Relaxed structures: amorphous Hf75Zr19Al6 oxide

A learned potential made each cell by melting and quenching, and DFT then relaxed it at 0 K.

A cell of the glass, with its volume free (Al2Hf25O65Zr6), relaxed in r2SCAN+rVV10:
98
Lattice="10.4527 0 0 0 10.4527 0 0 0 10.4527" pbc="T T T"
O 2.575 3.812 0.144
O 1.013 5.982 0.078
O 8.53 8.296 0.117
Zr 7.386 9.878 0.127
O 4.969 1.966 0.346
O 8.752 2.956 0.419
Hf 9.512 5.053 0.372
Hf 1.664 7.935 0.434
Hf 1.128 2.324 0.522
O 5.682 7.322 0.61
Al 2.83 5.347 0.942
Al 6.035 5.537 0.896
Hf 4.194 10.446 1.046
O 2.445 0.973 1.352
O 8.549 0.305 1.519
O 6.617 3.843 1.487
O 0.249 3.73 1.84
O 4.382 4.975 1.792
O 3.594 8.623 1.849
O 6.086 9.776 1.91
O 9.596 6.143 2.045
Hf 5.089 2.801 2.246
O 0.878 8.632 2.172
O 0.278 1.192 2.352
Hf 8.922 2.265 2.371
O 2.072 5.967 2.479
O 6.756 6.145 2.484
O 3.089 3.137 2.848
Hf 5.804 7.879 2.759
Hf 9.67 9.664 2.793
O 6.885 1.925 2.9
O 4.418 0.943 2.975
Zr 2.158 1.417 3.387
O 7.881 8.717 3.382
Hf 0.099 5.319 3.518
Hf 2.517 8.054 3.52
O 8.898 3.819 3.656
O 4.219 6.839 3.724
Hf 3.436 4.913 3.789
Zr 6.719 0.201 3.912
O 8.814 0.792 4.01
O 5.388 3.896 4.014
Hf 7.27 4.959 4.003
O 2.4 10.005 4.123
O 5.252 9.2 4.429
O 1.632 4.293 4.626
O 1.104 6.995 4.551
O 6.541 6.908 4.828
O 10.127 9.187 4.812
O 0.722 1.697 4.914
O 8.933 5.909 4.867
Zr 8.319 7.939 5.418
O 5.823 1.295 5.537
O 3.342 2.097 5.631
O 3.193 8.146 5.588
Zr 3.913 10.342 5.683
O 4.165 5.101 5.789
Hf 9.754 0.543 5.887
Hf 4.832 7.013 5.944
O 7.648 9.837 5.861
Hf 5.268 3.25 6.034
O 6.997 4.343 6.008
Hf 1.537 3.045 6.245
Hf 1.171 8.17 6.302
O 9.877 7.249 6.699
O 8.405 1.576 6.948
O 0.135 4.444 6.931
O 2.2 10.003 6.889
Hf 8.681 5.306 7.058
O 7.637 7.045 7.244
O 4.986 9.803 7.232
O 0.479 1.661 7.421
O 10.197 9.603 7.413
Zr 6.669 0.472 7.507
O 1.852 6.955 7.708
O 2.659 3.915 7.8
O 5.449 2.487 7.94
O 4.94 7.023 7.869
O 8.135 3.818 8.368
Hf 1.239 5.288 8.541
O 7.648 9.457 8.501
Hf 9.121 8.081 8.614
Hf 9.358 2.211 8.707
Hf 1.384 10.403 8.69
O 9.652 6.012 8.861
Hf 3.861 3.014 9.231
O 2.525 1.52 9.305
O 7.477 1.342 9.394
O 0.247 3.623 9.507
Hf 4.578 7.978 9.495
O 0.466 8.684 9.553
O 5.184 4.506 9.8
O 0.011 0.956 9.914
Hf 6.86 3.36 9.922
O 2.892 9.301 9.863
O 5.397 9.83 9.927
O 3.245 6.694 10.304
O 7.583 5.349 10.368

A cell of the glass, with its volume free (Al2Hf25O67Zr7), relaxed in r2SCAN+rVV10:
101
Lattice="10.66 0 0 0 10.66 0 0 0 10.66" pbc="T T T"
O 3.239 0.445 0.235
O 0.403 1.348 0.211
O 7.415 3.382 0.198
Hf 7.113 9.681 0.193
O 6.162 1.019 0.273
Hf 7.293 5.402 0.327
O 0.948 3.752 0.409
O 6.628 7.44 0.352
O 8.529 0.484 0.585
Hf 10.369 10.162 0.579
O 9.066 8.615 0.999
O 1.466 9.254 0.974
O 1.266 6.269 1.096
O 3.81 8.272 1.194
Zr 4.167 2.041 1.315
O 9.144 5.673 1.293
Al 3.066 9.91 1.646
Hf 7.62 1.936 1.68
Zr 0.434 2.371 2.017
O 3.679 4.065 1.961
O 6.138 5.456 1.988
O 6.473 9.408 2.019
O 4.472 0.224 2.201
Hf 5.62 7.507 2.216
O 10.508 0.288 2.501
O 2.331 1.779 2.498
O 5.82 2.47 2.603
O 9.085 3.008 2.552
Zr 9.302 7.359 2.557
Hf 2.235 5.339 2.686
O 0.688 4.231 3.126
O 3.976 6.569 3.115
O 7.491 7.379 3.285
O 7.812 0.637 3.377
O 2.511 9.638 3.37
Hf 5.854 0.043 3.575
Zr 5.042 4.373 3.588
O 1.496 7.062 3.724
Al 3.074 8.001 3.866
O 5.038 8.755 3.984
O 9.757 8.708 4.146
O 0.185 1.971 4.188
Hf 2.163 0.85 4.328
O 9.6 6.023 4.287
Hf 9.68 0.201 4.365
Hf 9.76 3.913 4.39
O 3.114 4.516 4.465
O 4.154 0.756 4.558
O 6.173 5.611 4.816
O 5.398 3.127 5.234
Zr 7.724 6.91 5.389
Hf 0.31 7.461 5.388
O 0.833 10.469 5.465
O 3.185 7.973 5.629
O 8.168 3.967 5.68
O 6.116 0.208 5.766
O 8.724 1.226 5.922
O 2.625 2.153 5.943
Hf 4.902 9.051 6.023
O 0.106 3.725 6.131
O 6.986 8.647 6.113
Hf 2.179 4.152 6.25
Hf 4.566 1.571 6.4
O 1.427 6.02 6.35
Hf 6.311 4.429 6.583
O 9.385 6.983 6.618
O 3.606 10.344 6.913
O 9.51 9.615 6.958
O 3.857 5.323 7.075
O 0.953 8.289 7.135
Hf 7.77 10.49 7.121
O 6.875 6.29 7.184
Hf 9.156 2.857 7.331
Hf 2.754 7.169 7.497
O 4.758 7.86 7.625
Zr 0.933 10.376 7.571
O 5.073 3.203 7.753
O 10.581 1.498 7.895
O 7.477 3.687 8.102
O 5.442 0.805 8.202
O 2.229 3.777 8.34
Hf 9.679 7.923 8.406
O 7.995 1.273 8.486
O 2.22 0.964 8.612
O 7.823 8.875 8.845
O 10.111 3.857 8.949
Hf 6.303 7.404 8.852
O 2.598 8.819 8.937
Hf 3.997 4.543 9.003
Zr 3.897 10.405 9.12
Hf 6.403 2.333 9.257
Hf 0.992 2.475 9.312
O 10.573 9.59 9.284
O 0.579 6.891 9.36
O 5.82 5.47 9.501
O 3.207 6.327 9.454
O 8.635 6.334 9.505
O 5.469 9.211 9.708
O 4.509 2.962 10.188
Hf 10.448 5.345 10.369
Hf 2.21 7.662 10.632

A cell of the glass, with its volume free (Al2Hf25O65Zr6), relaxed in r2SCAN+rVV10:
98
Lattice="10.6671 0 0 0 10.6671 0 0 0 10.6671" pbc="T T T"
O 1.701 2.42 0.074
O 5.355 4.718 0.121
O 8.699 0.665 0.209
Hf 0.55 4.115 0.457
Hf 6.111 6.631 0.581
O 9.398 7.854 0.609
Hf 3.085 0.809 0.715
O 7.063 2.91 1.048
O 1.726 7.93 0.975
O 9.5 3.286 1.098
O 1.236 0.031 1.198
Hf 7.065 10.549 1.221
O 5.276 0.863 1.264
Hf 5.074 3.178 1.42
O 6.951 8.48 1.364
Zr 2.988 6.329 1.457
O 7.565 5.833 1.728
Zr 10.257 1.156 1.814
O 0.966 5.394 1.967
O 3.426 9.943 2.232
O 4.925 6.567 2.265
O 8.848 9.934 2.288
O 3.547 4.442 2.44
Hf 8.654 7.803 2.422
O 3.546 1.932 2.47
O 0.837 2.666 2.532
Hf 8.131 3.965 2.517
Hf 1.549 9.168 2.637
O 8.66 1.757 2.922
O 10.574 8 2.987
O 6.085 3.776 3.19
Hf 4.751 0.335 3.348
O 2.444 7.057 3.327
O 6.679 10.635 3.26
O 9.201 5.792 3.466
O 0.184 0.049 3.596
Hf 2.369 3.168 3.662
Hf 0.6 6.281 3.794
Hf 4.939 5.558 4.06
Hf 8.623 0.201 4.23
O 8.422 3.584 4.55
O 4.942 1.856 4.722
O 1.223 4.574 4.749
O 1.906 9.117 4.671
O 8.587 8.901 4.781
O 4.833 7.255 4.992
O 4.432 10.001 5.031
O 2.353 1.645 5.12
O 3.697 4.34 5.126
Hf 6.567 2.984 5.168
O 6.543 5.121 5.262
Hf 1.039 0.122 5.499
Hf 8.612 5.431 5.452
O 7.407 1.087 5.622
O 10.287 6.756 5.596
O 10.083 1.325 5.734
Zr 3.497 8.325 5.874
Al 2.335 4.877 6.146
Hf 4.025 0.965 6.334
O 2.621 6.531 6.648
Hf 9.309 8.286 6.566
O 7.983 6.709 6.894
O 0.198 9.562 6.936
O 2.653 10.212 6.875
O 6.225 2.83 7.09
O 9.293 4.416 7.058
Hf 10.36 2.65 7.315
O 1.46 3.904 7.322
Hf 7.169 0.773 7.613
O 5.313 10.642 7.562
O 8.136 9.613 7.747
O 3.877 2.195 7.881
O 4.362 8.207 7.924
O 1.212 1.384 8.095
O 8.858 1.674 8.185
O 3.857 4.655 8.408
Hf 8.625 5.722 8.635
O 9.682 7.526 8.551
Hf 1.376 9.994 8.61
Zr 3.316 6.613 8.73
O 1.772 7.968 8.816
Hf 2.414 3 8.87
Hf 5.466 3.41 8.94
Al 4.858 9.62 8.942
O 7.394 4.229 9.181
O 10.364 3.246 9.341
O 6.577 1.734 9.369
O 7.329 7.036 9.613
Zr 8.391 8.865 9.667
O 10.502 9.514 9.733
O 3.324 10.317 9.694
O 6.412 9.738 9.889
Zr 8.401 2.58 10.03
O 10.037 5.58 10.148
O 2.001 5.528 10.223
Hf 0.403 7.361 10.209
O 4.08 2.548 10.354
O 4.224 7.16 10.49

A cell of the glass, with its volume free (Al2Hf25O65Zr6), relaxed in r2SCAN+rVV10:
98
Lattice="10.7186 0 0 0 10.7186 0 0 0 10.7186" pbc="T T T"
O 0.613 0.656 0.18
Hf 2.753 1.195 0.171
O 3.756 2.966 0.166
O 0.702 4.045 0.234
O 10.047 7.878 0.394
Hf 7.53 3.782 0.573
O 4.362 7.901 0.593
O 1.723 6.405 0.746
Hf 10.56 2.337 1.013
Hf 8.268 9.07 0.985
O 4.047 10.622 1.176
Zr 2.527 4.315 1.314
O 6.341 9.744 1.262
Hf 5.384 6.203 1.405
O 6.424 2.398 1.453
O 1.869 2.369 1.612
O 7.194 5.437 1.926
O 10.2 5.865 1.864
O 8.463 0.104 1.984
O 8.985 3.439 2.021
Hf 0.662 7.555 2.103
O 0.145 9.504 2.101
O 4.442 4.752 2.293
Zr 6.44 0.834 2.53
Hf 4.167 9.086 2.536
O 8.268 7.877 2.628
O 2.518 7.961 2.84
O 5.549 7.608 2.871
O 10.46 1.69 2.96
Hf 8.739 5.86 3.242
O 4.697 1.859 3.537
O 2.243 4.52 3.48
Hf 9.95 10.571 3.511
O 5.52 10.069 3.902
Hf 9.068 2.919 4.01
O 0.347 7.171 3.983
O 2.962 10.026 3.997
O 7.388 1.651 4.142
Zr 4.142 3.762 4.111
O 7.66 4.373 4.383
O 10.168 4.58 4.415
Zr 6.926 8.37 4.406
O 8.319 9.897 4.491
Hf 1.859 8.426 4.892
Zr 3.986 0.677 5.047
O 8.137 6.806 4.985
Hf 1.193 5.454 5.058
O 0.432 9.93 5.082
O 9.592 1.375 5.293
O 2.942 6.706 5.258
O 5.66 7.177 5.431
O 3.208 2.56 5.464
O 5.153 4.527 5.551
Hf 7.61 0.542 5.896
Hf 6.83 5.495 5.929
O 0.67 7.105 6.345
O 5.521 0.909 6.407
O 3.141 9.037 6.479
O 6.939 9.332 6.512
O 2.286 0.719 6.601
O 1.612 4.366 6.591
Hf 0.138 0.478 6.679
Hf 4.176 7.247 6.851
O 9.071 10.535 7.265
O 7.72 2.085 7.402
Hf 2.406 2.764 7.351
O 0.089 2.357 7.515
O 7.941 4.817 7.553
O 5.915 6.388 7.728
Al 10.61 6.768 7.808
O 4.23 3.205 8.215
O 3.133 6.219 8.154
O 8.946 7.437 8.186
O 0.742 9.895 8.179
Hf 2.795 10.176 8.213
Zr 5.858 1.677 8.333
Hf 9.245 3.354 8.282
Hf 7.954 9.265 8.282
O 10.429 5.106 8.493
O 4.244 8.542 8.687
O 2.164 1.454 8.975
Hf 7.376 6.246 9.031
O 6.622 10.593 9.075
O 0.846 7.344 9.235
O 4.298 0.455 9.336
O 6.351 3.049 9.664
Al 4.73 4.025 9.783
Hf 2.91 7.166 9.838
O 7.017 8.119 9.997
O 9.062 9.923 9.954
Hf 0.29 9.497 10.131
O 9.1 2.704 10.181
O 2.363 9.4 10.163
O 8.634 5.298 10.31
Hf 5.22 9.571 10.258
O 6.096 5.276 10.371
Hf 10.569 5.837 10.49
O 3.732 5.387 10.567

A cell of the glass, with its volume free (Al2Hf25O67Zr7), relaxed in r2SCAN+rVV10:
101
Lattice="10.7096 0 0 0 10.7096 0 0 0 10.7096" pbc="T T T"
O 10.629 0.627 0.017
O 7.625 6.538 0.143
O 4.508 1.383 0.217
Hf 3.014 10.561 0.325
Hf 0.768 7.586 0.4
O 7.365 9.437 0.374
O 6.785 3.931 0.543
O 10.129 6.023 0.585
O 2.486 6.459 0.727
O 9.681 3.452 0.771
O 5.275 7.16 0.93
Zr 9.353 10.088 0.937
Hf 6.157 0.492 1.102
O 4.67 9.675 1.068
O 4.274 4.794 1.295
O 1.746 9.256 1.339
Hf 3.577 2.756 1.448
O 1.627 3.78 1.454
Al 8.631 6.98 1.614
O 8.089 0.98 1.667
Zr 6.204 5.496 1.651
O 9.788 8.275 1.694
O 2.493 1.038 1.96
O 8.45 5.264 2.255
O 5.378 2.135 2.36
Hf 10.484 4.653 2.393
Hf 2.715 5.507 2.518
O 7.167 7.356 2.635
Zr 5.403 8.378 2.615
O 0.852 6.418 2.691
O 10.257 0.065 2.759
O 6.208 10.227 2.982
Hf 1.492 10.298 3.137
O 10.348 2.842 3.339
O 3.764 7.003 3.34
Hf 8.828 1.513 3.441
O 3.724 3.797 3.532
O 6.055 5.042 3.556
O 7.568 3.032 4.011
Hf 5.531 3.065 4.147
O 1.54 4.454 4.17
O 1.395 8.566 4.151
O 3.441 10.059 4.183
O 9.823 5.402 4.31
Zr 7.845 5.231 4.547
O 8.015 0.225 4.73
O 1.455 0.938 4.691
O 5.37 8.462 4.679
Hf 0.205 7.069 4.769
O 9.342 8.273 4.953
Hf 6.074 10.285 5.005
Hf 0.703 2.774 5.079
Hf 3.297 8.132 5.062
O 5.046 1.374 5.16
Hf 3.098 4.707 5.629
O 9.71 1.837 5.735
O 2.037 6.498 5.688
O 7.294 6.788 5.784
Hf 3.099 0.576 5.866
O 5.07 4.557 5.852
O 2.7 2.768 6.091
Al 8.746 0.4 6.369
O 7.803 4.393 6.379
O 2.487 9.285 6.555
O 0.261 3.966 6.65
O 4.379 7.262 6.728
Zr 8.618 8.092 6.77
O 7.288 9.817 6.762
O 4.735 10.258 6.796
O 10.329 6.918 6.86
Hf 5.934 6.007 7.138
O 7.748 1.528 7.322
O 9.836 10.055 7.343
Zr 9.049 3.213 7.465
O 1.954 0.934 7.56
O 2.856 4.845 7.686
Hf 0.711 5.537 7.906
Hf 6.17 0.494 8.077
O 4.761 2.025 8.105
Hf 3.767 8.823 8.078
Hf 2.759 2.709 8.329
O 7.115 7.353 8.288
O 10.369 1.958 8.688
O 9.7 4.938 8.731
Hf 0.463 10.668 8.767
O 5.402 5.05 8.853
O 7.68 3.598 8.962
O 5.386 9.628 9.12
O 1.596 6.786 9.213
O 1.356 3.974 9.317
O 4.353 7.333 9.327
O 2.37 9.653 9.331
Zr 5.804 3.132 9.642
Hf 3.351 5.633 9.785
O 6.735 1.197 9.877
O 2.171 1.531 10
O 3.748 3.568 10.041
Hf 6.258 7.997 10.047
O 10.451 8.993 9.959
Hf 8.582 4.743 10.403
Hf 0.489 2.602 10.513

A cell of the glass, with its volume free (Al2Hf25O65Zr6), relaxed in r2SCAN+rVV10:
98
Lattice="10.6499 0 0 0 10.6499 0 0 0 10.6499" pbc="T T T"
O 1.071 8.869 0.043
O 4.931 5.414 0.193
Hf 4.754 3.281 0.46
Hf 0.839 0.105 0.806
O 9.573 0.976 0.786
O 1.952 6.512 0.812
O 3.015 4.184 1.104
O 7.293 6.461 1.069
O 5.655 10.359 1.088
O 4.178 7.883 1.177
O 9.597 7.685 1.322
O 8.979 4.186 1.373
O 2.744 10.265 1.415
Zr 10.523 5.715 1.542
O 6.269 3.554 1.595
Hf 6.179 8.22 1.598
O 3.805 2.041 1.835
Hf 3.874 5.929 1.839
Hf 2.127 8.297 1.777
O 0.915 1.514 2.334
Zr 9.561 2.514 2.434
Hf 4.346 0.225 2.528
Hf 7.295 4.96 2.55
O 0.573 4.059 2.594
O 0.489 9.572 2.559
O 7.844 1.543 2.785
Hf 2.376 3.215 2.827
O 5.607 6.255 2.932
O 0.808 7.004 3.053
O 7.686 8.427 3.098
O 9.115 6.036 3.278
O 5.278 9.218 3.266
Hf 9.673 8.11 3.354
O 3.118 7.62 3.545
O 3.419 4.83 3.568
O 8.615 3.715 3.985
Hf 0.81 0.287 4.143
O 4.995 1.437 4.074
O 2.891 10.409 4.077
O 6.171 3.969 4.207
Zr 7 2.086 4.425
O 10.012 1.663 4.479
O 2.079 2.094 4.533
Al 1.95 6.694 4.572
Hf 6.524 8.654 4.744
O 9.929 9.623 4.76
O 1.059 5.275 5.037
Al 3.17 8.895 4.958
O 6.945 0.039 5.058
Hf 9.736 5.094 5.052
Hf 5.002 5.268 5.105
O 6.686 6.628 5.333
O 1.533 8.261 5.432
Hf 3.635 1.34 5.558
O 9.594 7.141 5.566
O 4.705 8.342 5.642
O 3.852 3.489 5.941
O 3.243 6.095 5.912
O 0.787 0.309 6.345
O 7.964 2.174 6.435
O 7.773 8.849 6.438
Hf 10.016 1.84 6.463
O 0.247 3.547 6.484
O 3.299 10.086 6.524
Hf 10.32 8.8 6.624
O 8.54 5 6.68
O 5.46 1.44 6.768
Hf 2.052 4.591 6.773
Hf 7.2 0.147 7.034
O 5.822 4.584 7.083
Hf 7.762 6.893 7.1
O 2.78 1.862 7.508
O 9.263 0.08 7.634
Zr 4.267 8.498 7.67
O 5.834 7.209 7.849
Hf 4.592 2.872 7.877
O 1.134 5.918 7.86
O 1.187 8.783 8.043
O 5.852 9.709 8.032
Zr 7.689 3.89 8.118
Zr 2.058 0.06 8.153
O 9.235 7.835 8.29
O 3.441 4.451 8.453
O 9.327 2.774 8.655
Hf 5.033 5.678 8.889
O 3.445 7.086 8.931
O 7.573 5.776 8.971
O 7.199 0.96 9.144
O 3.617 9.887 9.173
O 5.97 3.65 9.291
Hf 1.358 7.136 9.378
O 0.661 0.757 9.504
Hf 9.175 1.041 9.492
O 4.506 1.725 9.727
Hf 5.488 10.631 9.805
O 10.344 6.107 10.192
Hf 8.508 7.241 10.261
O 7.107 8.727 10.445
